Relaxed point defects in AlInP2 (I-42d)

Each is one defect in a periodic cell, named by the atoms that it adds and removes. Nearby atoms may have rearranged, and its site needn't be the most stable one. Unless it was free, the lattice is the bulk crystal's, which may come from another functional.

Sn in place of one Al atom (Al11In12P24Sn, charge -1), relaxed in r2SCAN+rVV10:
48
Lattice="2.8379 -8.5136 -5.649 2.8379 8.5136 -5.649 8.5136 -2.8379 5.649" pbc="T T T"
Al 5.701 -2.869 -8.333
P 4.288 -4.166 -7
P 7.18 -1.581 -7.033
P 4.268 1.642 -7.025
In 5.735 0.024 -5.715
In 5.615 -5.806 -5.61
Al 8.533 -2.842 -5.596
Al 2.854 2.89 -5.617
P 3.983 -7.258 -4.31
P 7.224 -4.295 -4.256
P 4.168 -1.402 -4.347
P 9.786 -1.389 -4.192
P 7.254 1.451 -4.223
P 4.118 4.322 -4.213
P 12.725 -4.367 -3.811
In 5.654 -8.533 -2.884
Al 2.843 -5.733 -2.895
In 5.668 -2.833 -2.861
Al 2.968 0.028 -2.933
Al 8.491 -5.684 -2.83
Al 8.526 0.046 -2.802
In 5.71 2.904 -2.796
In 11.253 -2.772 -2.628
P 1.71 -1.361 -1.599
P 9.832 -9.847 -1.54
P 4.279 -4.463 -1.47
P 7.038 -6.934 -1.443
P 7.097 -1.262 -1.432
P 4.293 1.29 -1.438
P 9.962 1.314 -1.383
P 7.13 4.474 -1.373
P 9.837 -4.421 -1.341
Sn 11.014 5.263 -0.275
In 8.464 -8.446 -0.005
Al 5.68 -5.663 -0.005
Al 11.358 -5.68 -0.036
In 2.909 -2.888 -0.045
Al 5.68 0.001 -0.034
In 8.454 -2.827 0.052
In 8.555 2.903 0.053
P 10.104 -7.109 1.381
P 4.413 -1.422 1.361
P 10.096 -1.398 1.4
P 6.917 1.45 1.36
P 6.919 -4.252 1.467
In 8.572 -5.667 2.818
Al 5.667 -2.772 2.828
In 8.536 0.101 2.764

Sn in place of one Al atom (Al11In12P24Sn, atomic moments summing to 0.4 μB), loosely relaxed in r2SCAN+rVV10:
48
Lattice="2.8379 -8.5136 -5.649 2.8379 8.5136 -5.649 8.5136 -2.8379 5.649" pbc="T T T"
Al 5.662 2.86 -8.454
Al 5.696 -2.861 -8.426
P 7.127 -1.577 -7.058
P 4.25 1.601 -7.051
P 4.262 -4.115 -7.043
In 5.687 0.003 -5.683
In 5.702 -5.672 -5.649
Al 8.529 -2.827 -5.642
Al 2.836 2.848 -5.639
Al 8.502 2.834 -5.643
In 5.719 5.629 -5.645
P 4.124 -1.411 -4.274
P 4.149 -7.052 -4.169
P 7.262 -4.242 -4.236
P 9.777 -1.392 -4.231
P 7.242 1.418 -4.235
P 4.101 4.269 -4.23
P 12.809 -4.35 -4.094
Al 2.896 0.012 -2.872
In 5.712 -8.532 -2.809
Al 8.512 -5.667 -2.828
In 5.671 -2.826 -2.835
In 11.307 -2.799 -2.771
Al 8.504 0.01 -2.821
In 5.679 2.844 -2.827
P 9.817 -9.936 -1.503
P 1.563 -1.372 -1.514
P 7.075 -6.906 -1.417
P 4.282 -4.423 -1.417
P 9.909 -4.406 -1.394
P 7.095 -1.264 -1.414
P 4.265 1.268 -1.414
P 9.938 1.266 -1.407
P 7.092 4.434 -1.415
Sn 11.3 5.623 -0.054
In 8.471 -8.444 0.011
Al 11.353 -5.666 -0.018
In 8.49 -2.838 0.018
Al 5.674 -0.007 -0.021
In 8.477 2.82 -0.027
P 10.104 -7.097 1.397
P 6.925 -4.259 1.432
P 4.405 -1.418 1.386
P 10.086 -1.417 1.415
P 6.914 1.425 1.396
In 8.514 -5.704 2.797
Al 5.643 -2.83 2.797
In 8.526 0.056 2.782

Sn in place of one Al atom (Al31In32P64Sn, charge +1), relaxed in r2SCAN+rVV10:
128
Lattice="0 -11.3515 -11.298 -11.3515 0 -11.298 11.3515 0 -11.298" pbc="T T T"
P -1.429 -9.776 -29.641
Al -2.846 -8.508 -28.228
Al 2.837 -8.516 -28.231
P -4.1 -9.943 -26.829
P 1.576 -9.939 -26.828
P -1.575 -7.089 -26.828
In -0.002 -8.517 -25.424
Al -2.846 -5.685 -25.415
Al 2.838 -5.685 -25.412
P -7.08 -10.09 -24.007
P -1.412 -10.09 -24.006
P 4.262 -10.088 -24.008
P -4.265 -6.94 -24.001
P 1.411 -6.94 -24.007
P -1.415 -4.425 -24.006
In -2.836 -8.518 -22.604
In 2.834 -8.517 -22.603
In 8.473 -8.468 -22.573
Al -5.676 -5.675 -22.587
Al 0.001 -5.686 -22.587
Al 5.676 -5.677 -22.585
In 2.881 -2.886 -22.572
P -4.413 -9.926 -21.181
P 1.26 -9.926 -21.183
P 6.924 -9.921 -21.182
P -6.928 -7.094 -21.171
P -1.262 -7.104 -21.183
P 4.411 -7.102 -21.187
P -4.422 -4.257 -21.171
P 1.262 -4.257 -21.18
P -10.005 -9.861 -21.106
P -1.347 -1.491 -21.106
Al -5.668 -8.516 -19.762
Al 0 -8.516 -19.766
Al 5.665 -8.506 -19.758
In -2.836 -5.683 -19.78
In 2.844 -5.685 -19.771
Al 5.685 -2.847 -19.757
In 8.465 -11.319 -19.735
Al 11.325 -8.486 -19.732
Al 0.025 -2.866 -19.733
In 2.886 -0.032 -19.734
P -1.428 -9.776 -18.361
P 4.245 -9.779 -18.36
P -9.919 -7.25 -18.356
P -4.249 -7.251 -18.357
P 1.422 -7.252 -18.359
P 7.1 -7.252 -18.358
P -7.101 -4.102 -18.356
P -1.432 -4.102 -18.356
P 4.249 -4.102 -18.357
P -7.09 -9.771 -18.346
P -4.261 -1.581 -18.347
P 1.428 -1.575 -18.345
In 5.672 -11.345 -16.952
In -5.675 -5.676 -16.955
In 0.005 -5.67 -16.959
In 5.674 -5.677 -16.954
Al -2.837 -8.514 -16.945
Al 2.841 -8.509 -16.945
Al -8.514 -2.839 -16.945
Al -2.836 -2.835 -16.934
Al 2.845 -2.843 -16.93
Al 8.509 -2.845 -16.945
In 0 0 -16.938
P -4.104 -9.934 -15.538
P 1.574 -9.941 -15.544
P -7.252 -7.089 -15.536
P -1.584 -7.074 -15.546
P 4.098 -7.088 -15.533
P -9.767 -4.279 -15.546
P -4.099 -4.264 -15.537
P 1.574 -4.263 -15.532
P 7.252 -4.266 -15.534
P -7.246 -1.419 -15.538
P -1.576 -1.412 -15.529
P 4.1 -1.409 -15.531
In 0.029 -8.466 -14.176
In 11.323 -2.889 -14.175
Al 2.871 -11.328 -14.146
In -5.684 -8.517 -14.132
In 5.682 -8.507 -14.136
Al -2.838 -5.668 -14.115
Al 2.844 -5.668 -14.117
In -5.666 -2.837 -14.131
In 0.002 -2.836 -14.127
In 5.668 -2.846 -14.137
Al -2.836 0 -14.111
Al 2.835 -0.001 -14.111
Al 8.482 -0.025 -14.147
P -1.487 -9.999 -12.785
P -9.863 -1.355 -12.785
P -4.275 -6.93 -12.72
P 1.415 -6.929 -12.708
P -7.075 -4.424 -12.72
P -1.411 -4.413 -12.71
P 4.264 -4.412 -12.705
P -4.262 -1.264 -12.708
P 1.411 -1.262 -12.708
P 7.079 -1.263 -12.711
In 2.882 -8.476 -11.332
Al 0 -5.667 -11.289
In 8.469 -2.876 -11.333
In -2.834 -2.837 -11.305
In 2.836 -2.836 -11.307
Sn -11.351 -0.001 -11.297
Al -5.666 -0.001 -11.29
Al -0.001 -0.001 -11.29
Al 5.665 0 -11.292
P -1.262 -7.095 -9.882
P -4.411 -4.251 -9.888
P 1.263 -4.249 -9.884
P -6.924 -1.432 -9.884
P -1.26 -1.428 -9.885
P 4.413 -1.426 -9.885
In -2.844 -5.669 -8.472
In 2.836 -5.668 -8.481
Al 0 -2.838 -8.467
Al 5.668 -2.836 -8.464
In -2.835 -0.002 -8.486
In 2.835 0 -8.486
P -1.423 -4.101 -7.06
P -4.246 -1.575 -7.062
P 1.428 -1.578 -7.063
In -0.005 -5.683 -5.661
In -5.671 -0.008 -5.653
In 0 -0.002 -5.674
P -1.573 -1.413 -4.246

Sn in place of one Al atom (Al11In12P24Sn, charge +1), relaxed in HSE06:
48
Lattice="2.8379 -8.5136 -5.649 2.8379 8.5136 -5.649 8.5136 -2.8379 5.649" pbc="T T T"
Al 5.695 -2.861 -8.451
In 8.552 -0.029 -8.436
Al 5.654 2.861 -8.447
P 4.256 -4.107 -7.054
P 7.092 -1.567 -7.058
P 4.258 1.57 -7.055
In 5.716 -5.644 -5.663
Al 8.516 -2.833 -5.654
Al 8.506 2.83 -5.658
In 5.677 0 -5.644
In 11.327 0.027 -5.625
In 5.699 5.638 -5.624
P 4.18 -7.036 -4.166
P 12.84 -4.316 -4.17
P 7.257 -4.237 -4.234
P 4.108 -1.422 -4.244
P 9.776 -1.414 -4.238
P 7.243 1.422 -4.241
P 4.095 4.252 -4.238
Al 2.861 0.023 -2.86
In 11.321 2.798 -2.862
Al 8.485 5.645 -2.861
Al 8.51 -5.669 -2.832
In 5.676 -2.829 -2.826
In 11.307 -2.809 -2.782
Al 8.5 -0.001 -2.832
In 5.673 2.833 -2.831
P 9.868 -10.012 -1.492
P 1.48 -1.344 -1.488
P 7.101 -6.933 -1.412
P 4.265 -4.406 -1.416
P 9.916 -4.412 -1.404
P 7.095 -1.269 -1.414
P 4.252 1.268 -1.416
P 9.923 1.261 -1.417
P 7.087 4.411 -1.419
Al 11.349 -5.667 -0.007
In 8.502 -2.838 0.002
Al 5.673 -0.006 -0.017
Al 11.346 0 -0.009
In 8.473 2.809 -0.03
P 10.095 -7.1 1.401
P 6.937 -4.267 1.403
P 4.407 -1.417 1.399
P 10.08 -1.417 1.4
P 6.92 1.417 1.405
In 8.54 0.039 2.782
Sn 8.512 -2.839 5.643

Sn in place of one Al atom (Al11In12P24Sn, atomic moments summing to 0.4 μB), relaxed in HSE06:
48
Lattice="2.8379 -8.5136 -5.649 2.8379 8.5136 -5.649 8.5136 -2.8379 5.649" pbc="T T T"
In 8.538 -0.026 -8.471
Al 5.659 2.835 -8.487
Al 5.686 -2.872 -8.408
P 7.129 -1.581 -7.06
P 4.276 -4.143 -7.025
P 4.267 1.598 -7.037
In 5.708 0.001 -5.68
In 5.689 -5.709 -5.63
Al 8.528 -2.831 -5.632
Al 2.842 2.866 -5.646
P 4.141 -1.422 -4.296
P 4.119 -7.109 -4.203
P 7.251 -4.25 -4.236
P 9.788 -1.407 -4.215
P 7.245 1.434 -4.238
P 4.111 4.276 -4.226
P 12.769 -4.361 -4.024
Al 2.911 0.009 -2.899
Al 8.501 -5.682 -2.833
In 5.678 -2.825 -2.837
Al 8.509 0.017 -2.824
In 5.696 2.864 -2.817
In 11.291 -2.801 -2.715
P 9.823 -9.927 -1.531
P 1.596 -1.37 -1.546
P 7.069 -6.925 -1.419
P 4.271 -4.43 -1.448
P 9.872 -4.411 -1.38
P 7.107 -1.27 -1.414
P 4.263 1.281 -1.437
P 9.936 1.288 -1.414
P 7.111 4.437 -1.398
Sn 11.246 5.554 -0.085
In 8.474 -8.465 0.004
Al 5.663 -5.671 -0.011
Al 11.352 -5.671 -0.03
In 2.884 -2.888 -0.015
In 8.485 -2.834 0.038
Al 5.668 -0.005 -0.04
In 8.488 2.826 0.003
P 10.096 -7.098 1.382
P 6.923 -4.266 1.431
P 4.4 -1.417 1.369
P 10.094 -1.401 1.403
P 6.912 1.414 1.382
In 8.527 -5.694 2.793
Al 5.642 -2.822 2.792
In 8.536 0.064 2.777

Sn in place of one Al atom (Al11In12P24Sn, charge -1), relaxed in HSE06:
48
Lattice="2.8379 -8.5136 -5.649 2.8379 8.5136 -5.649 8.5136 -2.8379 5.649" pbc="T T T"
Al 5.695 -2.871 -8.336
P 4.299 -4.178 -6.989
P 7.177 -1.574 -7.044
P 4.279 1.637 -7.021
In 5.735 0.016 -5.711
In 5.615 -5.814 -5.588
Al 8.53 -2.836 -5.6
Al 2.853 2.891 -5.625
P 3.969 -7.276 -4.32
P 7.219 -4.286 -4.254
P 4.173 -1.415 -4.342
P 9.792 -1.398 -4.189
P 7.249 1.455 -4.231
P 4.12 4.314 -4.21
P 12.729 -4.359 -3.82
In 5.654 -8.52 -2.889
Al 2.846 -5.738 -2.903
Al 2.969 0.022 -2.936
Al 8.484 -5.689 -2.836
In 5.675 -2.831 -2.848
Al 8.522 0.045 -2.809
In 5.715 2.905 -2.797
In 11.257 -2.776 -2.62
P 1.718 -1.37 -1.598
P 9.823 -9.836 -1.542
P 4.272 -4.46 -1.473
P 7.04 -6.937 -1.435
P 7.107 -1.263 -1.422
P 4.283 1.302 -1.443
P 9.953 1.316 -1.388
P 7.134 4.47 -1.368
P 9.822 -4.42 -1.345
Sn 11.001 5.257 -0.3
In 8.466 -8.439 0.007
Al 5.678 -5.657 -0.009
Al 11.358 -5.676 -0.046
In 2.916 -2.889 -0.036
Al 5.676 0.009 -0.041
In 8.459 -2.827 0.062
In 8.557 2.9 0.055
P 10.11 -7.095 1.384
P 4.414 -1.412 1.365
P 10.098 -1.39 1.403
P 6.92 1.448 1.356
P 6.924 -4.258 1.47
In 8.57 -5.667 2.824
Al 5.668 -2.776 2.827
In 8.537 0.108 2.766
